Relaxed structures: Fm-3m CaS(100) on P63/mmc Na3P(10-11)

9 cells of CaS(100) on 3 of Na3P(10-11), with [02-1] along [1-10-1]; the film is strained by +2.8% and −4.5% in the plane and +0.6% along its normal. The learned potential PET-MAD placed the film on the substrate, for up to three pairs of terminations. DFT then relaxed up to 6 Å on each side of the interface, with the rest of the substrate held and the rest of the film rigid, and the same atoms of each slab alone.

The interface (63 Ca, 108 Na, 36 P and 63 S atoms), relaxed in r2SCAN+rVV10:
270
Lattice="-7.3486 -9.7104 0 7.3486 -9.7104 0 0 0 56" pbc="T T F"
Na -2.442 -15.22 7.381
Na 2.457 -15.22 7.381
Na 0.008 -5.51 7.381
Na -4.9 -12.43 7.518
Na -0.001 -12.43 7.518
Na 4.898 -12.43 7.518
Na 0 -19.139 7.664
Na -2.45 -9.428 7.664
Na 2.449 -9.428 7.664
P -4.901 -8.014 8.527
P -0.001 -8.014 8.527
P 4.897 -8.014 8.527
P -2.451 -12.569 8.888
P 2.449 -12.569 8.888
P -0.001 -2.858 8.888
Na -0.001 -16.916 9.606
Na -2.45 -7.206 9.606
Na 2.449 -7.206 9.606
Na -4.892 -10.454 9.782
Na 0.007 -10.454 9.782
Na 4.906 -10.454 9.782
Na -2.453 -15.104 10.385
Na 2.446 -15.104 10.385
Na -0.003 -5.394 10.385
Na -0.003 -13.246 10.754
Na -2.452 -3.535 10.754
Na 2.447 -3.535 10.754
Na -2.449 -11.284 11.514
Na 2.45 -11.284 11.514
Na 0.001 -1.574 11.514
Na -4.901 -8.02 11.556
Na -0.002 -8.02 11.556
Na 4.897 -8.02 11.556
P -0.001 -15.739 12.199
P -2.451 -6.029 12.199
P 2.448 -6.029 12.199
P -4.899 -10.615 12.79
P 0 -10.615 12.79
P 4.899 -10.615 12.79
Na 0 -18.384 13.419
Na -2.449 -15.161 13.426
Na 2.45 -15.161 13.426
Na -2.449 -8.674 13.419
Na 2.45 -8.674 13.419
Na 0 -5.451 13.426
Na 0 -13.22 14.055
Na -2.449 -3.51 14.055
Na 2.45 -3.51 14.055
Na -2.449 -11.32 14.704
Na 2.45 -11.32 14.704
Na 0 -1.61 14.704
Na 0 -15.867 15.341
Na -4.899 -9.379 15.334
Na 0 -9.379 15.334
Na 4.899 -9.379 15.334
Na -2.449 -6.156 15.341
Na 2.45 -6.156 15.341
P -2.449 -13.925 15.97
P 2.45 -13.925 15.97
P 0 -4.215 15.97
P 0 -18.472 16.606
P -2.449 -8.761 16.606
P 2.45 -8.761 16.606
Na 0 -13.308 17.242
Na -4.899 -6.82 17.235
Na 0 -6.82 17.235
Na 4.899 -6.82 17.235
Na -2.449 -3.597 17.242
Na 2.45 -3.597 17.242
Na -2.449 -11.366 17.871
Na 2.45 -11.366 17.871
Na 0 -1.656 17.871
Na -4.899 -9.466 18.521
Na 0 -9.467 18.521
Na 4.899 -9.467 18.521
Na 0 -17.236 19.15
Na -2.449 -14.013 19.157
Na 2.45 -14.013 19.157
Na -2.45 -7.525 19.15
Na 2.45 -7.525 19.15
Na 0 -4.302 19.157
P -4.899 -12.072 19.786
P 0 -12.072 19.786
P 4.899 -12.072 19.786
P -4.899 -6.908 20.422
P 0 -6.908 20.422
P 4.899 -6.908 20.422
Na 0 -14.677 21.052
Na -2.449 -11.454 21.058
Na 2.45 -11.454 21.058
Na -2.449 -4.966 21.052
Na 2.45 -4.966 21.052
Na 0 -1.743 21.058
Na -4.899 -9.513 21.688
Na 0 -9.513 21.688
Na 4.899 -9.513 21.688
Na 0 -17.323 22.337
Na -2.449 -7.613 22.337
Na 2.45 -7.613 22.337
Na -2.449 -15.382 22.966
Na 2.45 -15.382 22.966
Na -4.899 -12.159 22.973
Na 0 -12.159 22.973
Na 4.899 -12.159 22.973
Na 0 -5.672 22.966
P -2.449 -10.218 23.602
P 2.45 -10.218 23.602
P 0 -0.508 23.602
P -2.456 -5.078 24.24
P 2.459 -5.06 24.234
P -0.002 -14.746 24.271
Na 0.041 -9.457 24.778
Na 4.879 -9.45 24.778
Na -2.413 -12.771 24.885
Na 2.476 -12.816 24.884
Na -0.003 -3.09 24.913
Na -4.928 -9.678 25.015
Na 0.008 -17.367 25.581
Na -2.526 -7.593 25.606
Na 2.462 -7.574 25.725
Na -2.406 -15.489 25.924
Na 2.351 -15.475 25.973
Na 0.046 -5.789 25.992
Na 2.483 -10.411 26.557
Na -2.184 -10.313 26.569
Na 2.527 -3.749 26.785
Na -0.293 -0.66 26.844
Na -2.433 -4.103 26.89
Na -0.038 -13.564 26.954
P 4.836 -8.217 27.33
P 0.058 -8.492 27.445
P -5.038 -8.191 27.538
P 0.117 -3.366 28.032
P 2.494 -12.755 28.074
P -2.496 -12.522 28.07
Na -5.104 -10.966 28.601
Na 0.015 -11.266 28.735
Na -0.253 -17.539 28.8
Na -2.485 -8.427 28.789
Na 0.348 -6.115 28.837
Na 2.457 -15.368 28.918
Na -2.9 -15.097 28.925
Na 5.057 -11.851 28.892
Na 2.633 -8.877 28.875
Ca 0.935 -3.623 31.049
Ca 2.65 -12.386 31.163
Ca -2.895 -11.428 31.223
S -5.823 -10.718 31.419
S -0.902 -17.167 31.478
S -3.388 -14.09 31.525
S -0.107 -11.759 31.518
S 3.126 -9.646 31.473
S -2.546 -8.57 31.488
Ca -5.348 -8.08 31.536
S 0.697 -6.37 31.507
S -1.857 -3.109 31.529
S 2.33 -15.096 31.575
Ca -0.53 -14.45 31.608
Ca 0.251 -9.059 31.581
Ca 6.016 -10.152 31.66
Ca 3.562 -6.995 31.749
Ca -2.175 -5.819 31.683
Ca -3.444 -13.943 34.334
S 2.719 -12.35 34.34
Ca -0.115 -11.791 34.344
S -2.965 -11.278 34.293
Ca -5.79 -10.764 34.299
S 1.07 -3.701 34.324
Ca -0.901 -17.187 34.376
Ca 2.318 -15.027 34.373
S -0.54 -14.494 34.371
S 6.007 -10.163 34.379
Ca 3.123 -9.689 34.355
S 0.286 -9.079 34.364
Ca -2.573 -8.6 34.35
S -5.418 -8.043 34.355
S 3.561 -6.973 34.427
Ca 0.69 -6.366 34.363
S -2.167 -5.877 34.393
Ca -1.774 -3.155 34.35
S -0.941 -17.199 37.204
S 2.325 -15.041 37.204
Ca -0.533 -14.502 37.204
S -3.391 -13.963 37.204
Ca 2.733 -12.344 37.204
S -0.125 -11.805 37.204
Ca -2.982 -11.265 37.204
S -5.84 -10.726 37.204
Ca 5.999 -10.186 37.204
S 3.141 -9.647 37.204
Ca 0.284 -9.107 37.204
S -2.574 -8.568 37.204
Ca -5.432 -8.028 37.204
Ca 3.55 -6.949 37.204
S 0.692 -6.41 37.204
Ca -2.166 -5.87 37.204
Ca 1.1 -3.713 37.204
S -1.758 -3.173 37.204
Ca -0.941 -17.199 40.063
Ca 2.325 -15.041 40.063
S -0.533 -14.502 40.063
Ca -3.391 -13.963 40.063
S 2.733 -12.344 40.063
Ca -0.125 -11.805 40.063
S -2.982 -11.265 40.063
Ca -5.84 -10.726 40.063
S 5.999 -10.186 40.063
Ca 3.141 -9.647 40.063
S 0.284 -9.107 40.063
Ca -2.574 -8.568 40.063
S -5.432 -8.028 40.063
S 3.55 -6.949 40.063
Ca 0.692 -6.41 40.063
S -2.166 -5.87 40.063
S 1.1 -3.713 40.063
Ca -1.758 -3.173 40.063
S -0.941 -17.199 42.921
S 2.325 -15.041 42.921
Ca -0.533 -14.502 42.921
S -3.391 -13.963 42.921
Ca 2.733 -12.344 42.921
S -0.125 -11.805 42.921
Ca -2.982 -11.265 42.921
S -5.84 -10.726 42.921
Ca 5.999 -10.186 42.921
S 3.141 -9.647 42.921
Ca 0.284 -9.107 42.921
S -2.574 -8.568 42.921
Ca -5.432 -8.028 42.921
Ca 3.55 -6.949 42.921
S 0.692 -6.41 42.921
Ca -2.166 -5.87 42.921
Ca 1.1 -3.713 42.921
S -1.758 -3.173 42.921
Ca -0.935 -17.201 45.788
Ca 2.331 -15.044 45.788
S -0.531 -14.502 45.752
Ca -3.385 -13.965 45.788
S 2.735 -12.344 45.752
Ca -0.119 -11.807 45.788
S -2.981 -11.265 45.752
Ca -5.834 -10.728 45.788
S 6.001 -10.186 45.752
Ca 3.147 -9.649 45.788
S 0.285 -9.108 45.752
Ca -2.568 -8.57 45.788
S -5.43 -8.029 45.752
S 3.551 -6.95 45.752
Ca 0.698 -6.412 45.788
S -2.164 -5.871 45.752
S 1.102 -3.713 45.752
Ca -1.752 -3.175 45.788
S -0.935 -17.2 48.639
S 2.331 -15.042 48.639
Ca -0.526 -14.504 48.553
S -3.384 -13.963 48.639
Ca 2.74 -12.346 48.553
S -0.118 -11.805 48.639
Ca -2.976 -11.267 48.553
S -5.834 -10.726 48.639
Ca 6.006 -10.188 48.553
S 3.148 -9.647 48.639
Ca 0.29 -9.109 48.553
S -2.568 -8.569 48.639
Ca -5.425 -8.03 48.553
Ca 3.557 -6.951 48.553
S 0.698 -6.411 48.639
Ca -2.159 -5.872 48.553
Ca 1.107 -3.715 48.553
S -1.751 -3.174 48.639

The strained slab of Fm-3m CaS(100) alone (63 Ca and 63 S atoms), relaxed in r2SCAN+rVV10:
126
Lattice="-7.3486 -9.7104 0 7.3486 -9.7104 0 0 0 30.24" pbc="T T F"
S -0.939 -17.194 6.542
S 2.327 -15.036 6.542
S -3.388 -13.957 6.542
S -0.122 -11.8 6.542
S -5.838 -10.721 6.542
S 3.144 -9.642 6.542
S -2.572 -8.563 6.542
S 0.694 -6.405 6.542
S -1.755 -3.168 6.542
Ca -0.53 -14.497 6.639
Ca 2.736 -12.339 6.639
Ca -2.98 -11.26 6.639
Ca 6.002 -10.181 6.639
Ca 0.286 -9.102 6.639
Ca -5.429 -8.023 6.639
Ca 3.553 -6.945 6.639
Ca -2.163 -5.865 6.639
Ca 1.103 -3.708 6.639
Ca -0.94 -17.194 9.402
Ca 2.326 -15.036 9.402
S -0.532 -14.497 9.425
Ca -3.39 -13.957 9.402
S 2.734 -12.339 9.425
Ca -0.124 -11.799 9.402
S -2.982 -11.26 9.425
Ca -5.839 -10.72 9.402
S 6 -10.181 9.425
Ca 3.142 -9.641 9.402
S 0.284 -9.102 9.425
Ca -2.573 -8.563 9.402
S -5.431 -8.023 9.425
S 3.55 -6.944 9.425
Ca 0.693 -6.405 9.402
S -2.165 -5.865 9.425
S 1.101 -3.707 9.425
Ca -1.757 -3.168 9.402
S -0.942 -17.193 12.261
S 2.324 -15.035 12.261
Ca -0.534 -14.496 12.261
S -3.392 -13.957 12.261
Ca 2.732 -12.338 12.261
S -0.126 -11.799 12.261
Ca -2.984 -11.259 12.261
S -5.841 -10.72 12.261
Ca 5.998 -10.18 12.261
S 3.14 -9.641 12.261
Ca 0.282 -9.101 12.261
S -2.575 -8.562 12.261
Ca -5.433 -8.022 12.261
Ca 3.548 -6.943 12.261
S 0.691 -6.404 12.261
Ca -2.167 -5.864 12.261
Ca 1.099 -3.707 12.261
S -1.759 -3.167 12.261
Ca -0.942 -17.193 15.12
Ca 2.324 -15.035 15.12
S -0.534 -14.496 15.12
Ca -3.392 -13.957 15.12
S 2.732 -12.338 15.12
Ca -0.126 -11.799 15.12
S -2.984 -11.259 15.12
Ca -5.841 -10.72 15.12
S 5.998 -10.18 15.12
Ca 3.14 -9.641 15.12
S 0.282 -9.101 15.12
Ca -2.575 -8.562 15.12
S -5.433 -8.022 15.12
S 3.548 -6.943 15.12
Ca 0.691 -6.404 15.12
S -2.167 -5.864 15.12
S 1.099 -3.707 15.12
Ca -1.759 -3.167 15.12
S -0.942 -17.193 17.979
S 2.324 -15.035 17.979
Ca -0.534 -14.496 17.979
S -3.392 -13.957 17.979
Ca 2.732 -12.338 17.979
S -0.126 -11.799 17.979
Ca -2.984 -11.259 17.979
S -5.841 -10.72 17.979
Ca 5.998 -10.18 17.979
S 3.14 -9.641 17.979
Ca 0.282 -9.101 17.979
S -2.575 -8.562 17.979
Ca -5.433 -8.022 17.979
Ca 3.548 -6.943 17.979
S 0.691 -6.404 17.979
Ca -2.167 -5.864 17.979
Ca 1.099 -3.707 17.979
S -1.759 -3.167 17.979
Ca -0.936 -17.195 20.845
Ca 2.33 -15.038 20.845
S -0.532 -14.496 20.809
Ca -3.386 -13.959 20.845
S 2.734 -12.338 20.809
Ca -0.12 -11.801 20.845
S -2.982 -11.259 20.809
Ca -5.835 -10.722 20.845
S 6 -10.18 20.809
Ca 3.146 -9.643 20.845
S 0.284 -9.102 20.809
Ca -2.569 -8.564 20.845
S -5.431 -8.023 20.809
S 3.55 -6.944 20.809
Ca 0.697 -6.406 20.845
S -2.165 -5.865 20.809
S 1.101 -3.707 20.809
Ca -1.753 -3.169 20.845
Ca -0.527 -14.498 23.611
Ca 2.739 -12.34 23.611
Ca -2.977 -11.261 23.611
Ca 6.005 -10.182 23.611
Ca 0.289 -9.103 23.611
Ca -5.426 -8.024 23.611
Ca 3.555 -6.945 23.611
Ca -2.16 -5.867 23.611
Ca 1.106 -3.709 23.611
S -0.936 -17.194 23.696
S 2.33 -15.036 23.696
S -3.386 -13.957 23.696
S -0.12 -11.799 23.696
S -5.835 -10.72 23.696
S 3.147 -9.641 23.696
S -2.569 -8.563 23.696
S 0.697 -6.405 23.696
S -1.753 -3.168 23.696

The interface (63 Ca, 108 Na, 36 P and 63 S atoms), relaxed in r2SCAN+rVV10:
270
Lattice="-7.3486 -9.7104 0 7.3486 -9.7104 0 0 0 56" pbc="T T F"
Na -0.003 -16.733 7.185
Na -2.453 -7.022 7.185
Na 2.446 -7.022 7.185
Na -2.446 -10.014 7.823
Na 2.453 -10.014 7.823
Na 0.004 -0.304 7.823
Na -4.903 -12.883 7.864
Na -0.004 -12.883 7.864
Na 4.895 -12.883 7.864
P -4.902 -8.051 8.434
P -0.003 -8.051 8.434
P 4.896 -8.051 8.434
P -2.452 -12.462 9.218
P 2.447 -12.462 9.218
P -0.003 -2.752 9.218
Na -2.453 -15.21 9.9
Na 2.447 -15.21 9.9
Na -4.894 -10.523 9.936
Na 0.005 -10.523 9.936
Na 4.904 -10.523 9.936
Na -0.003 -5.5 9.9
Na -0.001 -17.453 10.047
Na -2.45 -7.742 10.047
Na 2.449 -7.742 10.047
Na -0.002 -13.344 11.053
Na -2.452 -3.633 11.053
Na 2.447 -3.633 11.053
Na -2.449 -11.337 11.783
Na 2.45 -11.337 11.783
Na 0 -1.627 11.783
Na -4.899 -7.898 11.881
Na 0 -7.898 11.881
Na 4.899 -7.898 11.881
P -0.001 -15.859 12.383
P -2.451 -6.149 12.383
P 2.448 -6.149 12.383
P -4.899 -10.615 12.983
P 0 -10.615 12.983
P 4.899 -10.615 12.983
Na 0 -18.384 13.613
Na -2.449 -15.161 13.619
Na 2.45 -15.161 13.619
Na -2.449 -8.674 13.613
Na 2.45 -8.674 13.613
Na 0 -5.451 13.619
Na 0 -13.22 14.249
Na -2.449 -3.51 14.249
Na 2.45 -3.51 14.249
Na -2.449 -11.32 14.898
Na 2.45 -11.32 14.898
Na 0 -1.61 14.898
Na 0 -15.867 15.534
Na -4.899 -9.379 15.527
Na 0 -9.379 15.527
Na 4.899 -9.379 15.527
Na -2.449 -6.156 15.534
Na 2.45 -6.156 15.534
P -2.449 -13.925 16.164
P 2.45 -13.925 16.164
P 0 -4.215 16.164
P 0 -18.472 16.8
P -2.449 -8.761 16.8
P 2.45 -8.761 16.8
Na 0 -13.308 17.436
Na -4.899 -6.82 17.429
Na 0 -6.82 17.429
Na 4.899 -6.82 17.429
Na -2.449 -3.597 17.436
Na 2.45 -3.597 17.436
Na -2.449 -11.366 18.065
Na 2.45 -11.366 18.065
Na 0 -1.656 18.065
Na -4.899 -9.466 18.715
Na 0 -9.467 18.715
Na 4.899 -9.467 18.715
Na 0 -17.236 19.344
Na -2.45 -7.525 19.344
Na 2.45 -7.525 19.344
Na -2.449 -14.013 19.351
Na 2.45 -14.013 19.351
Na 0 -4.302 19.351
P -4.899 -12.072 19.98
P 0 -12.072 19.98
P 4.899 -12.072 19.98
P -4.899 -6.908 20.616
P 0 -6.908 20.616
P 4.899 -6.908 20.616
Na 0 -14.677 21.245
Na -2.449 -4.966 21.245
Na 2.45 -4.966 21.245
Na -2.449 -11.454 21.252
Na 2.45 -11.454 21.252
Na 0 -1.743 21.252
Na -4.899 -9.513 21.881
Na 0 -9.513 21.881
Na 4.899 -9.513 21.881
Na 0 -17.323 22.531
Na -2.449 -7.613 22.531
Na 2.45 -7.613 22.531
Na -2.449 -15.382 23.16
Na 2.45 -15.382 23.16
Na -4.899 -12.159 23.167
Na 0 -12.159 23.167
Na 4.899 -12.159 23.167
Na 0 -5.672 23.16
P -2.449 -10.218 23.796
P 2.45 -10.218 23.796
P 0 -0.508 23.796
P -0.052 -14.723 24.319
P -2.376 -5.005 24.376
P 2.455 -5.041 24.486
Na -2.536 -12.852 25.019
Na -4.905 -9.586 24.98
Na 2.577 -13.199 25.13
Na -0.067 -9.385 25.057
Na 4.959 -9.399 25.088
Na 0.023 -3.058 25.069
Na 0.602 -16.922 25.927
Na 2.451 -7.562 25.866
Na -2.744 -7.388 25.92
Na -0.057 -5.775 26.076
Na -2.26 -15.551 26.196
Na 0.096 -13.168 26.623
Na 0.085 -0.558 26.736
Na 2.512 -10.449 26.798
Na -2.611 -10.322 26.778
Na -2.407 -3.733 26.996
Na 2.427 -3.937 27.149
P -0.285 -8.075 27.642
P -4.924 -8.652 27.658
P 4.698 -8.309 27.812
P -2.276 -12.85 28.259
P 2.527 -12.85 28.301
P -0.047 -2.818 28.304
Na 2.697 -15.68 28.399
Na -4.824 -11.385 28.934
Na 4.712 -11.047 28.909
Na -0.422 -10.651 28.865
Na -0.044 -18.338 29.03
Na 2.116 -8.076 29.005
Na -2.609 -15.515 29.094
Na -0.403 -5.415 29.099
Na -2.641 -8.327 29.177
Na 0.191 -13.696 29.33
Ca -0.244 -2.087 31.317
Ca 3.651 -13.717 31.362
Ca -2.074 -12.693 31.503
S -3.927 -6.775 31.543
S -1.515 -10.007 31.569
S 0.109 -18.686 31.717
S -4.808 -12.147 31.724
S 4.24 -11.096 31.702
Ca 4.647 -8.428 31.705
S 1.8 -7.881 31.718
S -2.311 -15.438 31.752
Ca 1.43 -10.636 31.821
Ca -4.449 -9.447 31.813
S -0.684 -4.744 31.751
Ca 0.546 -16.002 31.949
S 0.827 -13.3 31.85
Ca -1.018 -7.381 31.895
Ca 2.147 -5.139 31.867
S 3.765 -13.809 34.507
S -1.956 -12.727 34.535
Ca 4.259 -11.145 34.531
Ca -1.518 -10.068 34.544
Ca -3.939 -6.765 34.549
S -0.279 -1.962 34.537
Ca 0.095 -18.715 34.574
S 0.539 -16 34.626
Ca -2.336 -15.416 34.581
Ca 0.917 -13.273 34.606
Ca -4.805 -12.175 34.565
S 1.345 -10.573 34.568
S -4.365 -9.466 34.562
S 4.615 -8.418 34.556
Ca 1.79 -7.887 34.593
S -1.095 -7.361 34.604
S 2.155 -5.181 34.591
Ca -0.747 -4.619 34.554
S 0.117 -18.671 37.411
Ca 0.525 -15.974 37.411
S -2.333 -15.434 37.411
Ca 3.791 -13.816 37.411
S 0.933 -13.276 37.411
Ca -1.924 -12.737 37.411
S -4.782 -12.197 37.411
S 4.199 -11.118 37.411
Ca 1.342 -10.579 37.411
S -1.516 -10.039 37.411
Ca -4.374 -9.5 37.411
Ca 4.608 -8.421 37.411
S 1.75 -7.882 37.411
Ca -1.108 -7.342 37.411
S -3.966 -6.803 37.411
Ca 2.158 -5.184 37.411
S -0.7 -4.645 37.411
Ca -0.291 -1.947 37.411
Ca 0.117 -18.671 40.27
S 0.525 -15.974 40.27
Ca -2.333 -15.434 40.27
S 3.791 -13.816 40.27
Ca 0.933 -13.276 40.27
S -1.924 -12.737 40.27
Ca -4.782 -12.197 40.27
Ca 4.199 -11.118 40.27
S 1.342 -10.579 40.27
Ca -1.516 -10.039 40.27
S -4.374 -9.5 40.27
S 4.608 -8.421 40.27
Ca 1.75 -7.882 40.27
S -1.108 -7.342 40.27
Ca -3.966 -6.803 40.27
S 2.158 -5.184 40.27
Ca -0.7 -4.645 40.27
S -0.291 -1.947 40.27
S 0.117 -18.671 43.129
Ca 0.525 -15.974 43.129
S -2.333 -15.434 43.129
Ca 3.791 -13.816 43.129
S 0.933 -13.276 43.129
Ca -1.924 -12.737 43.129
S -4.782 -12.197 43.129
S 4.199 -11.118 43.129
Ca 1.342 -10.579 43.129
S -1.516 -10.039 43.129
Ca -4.374 -9.5 43.129
Ca 4.608 -8.421 43.129
S 1.75 -7.882 43.129
Ca -1.108 -7.342 43.129
S -3.966 -6.803 43.129
Ca 2.158 -5.184 43.129
S -0.7 -4.645 43.129
Ca -0.291 -1.947 43.129
Ca 0.123 -18.673 45.995
S 0.527 -15.974 45.959
Ca -2.327 -15.436 45.995
S 3.793 -13.816 45.959
Ca 0.939 -13.278 45.995
S -1.923 -12.737 45.959
Ca -4.776 -12.2 45.995
Ca 4.205 -11.121 45.995
S 1.343 -10.579 45.959
Ca -1.51 -10.042 45.995
S -4.372 -9.5 45.959
S 4.61 -8.421 45.959
Ca 1.756 -7.884 45.995
S -1.106 -7.342 45.959
Ca -3.96 -6.805 45.995
S 2.16 -5.184 45.959
Ca -0.694 -4.647 45.995
S -0.29 -1.948 45.959
S 0.123 -18.672 48.846
Ca 0.532 -15.976 48.761
S -2.326 -15.435 48.846
Ca 3.798 -13.818 48.761
S 0.94 -13.277 48.846
Ca -1.917 -12.739 48.761
S -4.776 -12.198 48.846
S 4.206 -11.119 48.846
Ca 1.349 -10.581 48.761
S -1.51 -10.04 48.846
Ca -4.367 -9.502 48.761
Ca 4.615 -8.423 48.761
S 1.756 -7.882 48.846
Ca -1.101 -7.344 48.761
S -3.959 -6.803 48.846
Ca 2.165 -5.186 48.761
S -0.693 -4.645 48.846
Ca -0.284 -1.949 48.761
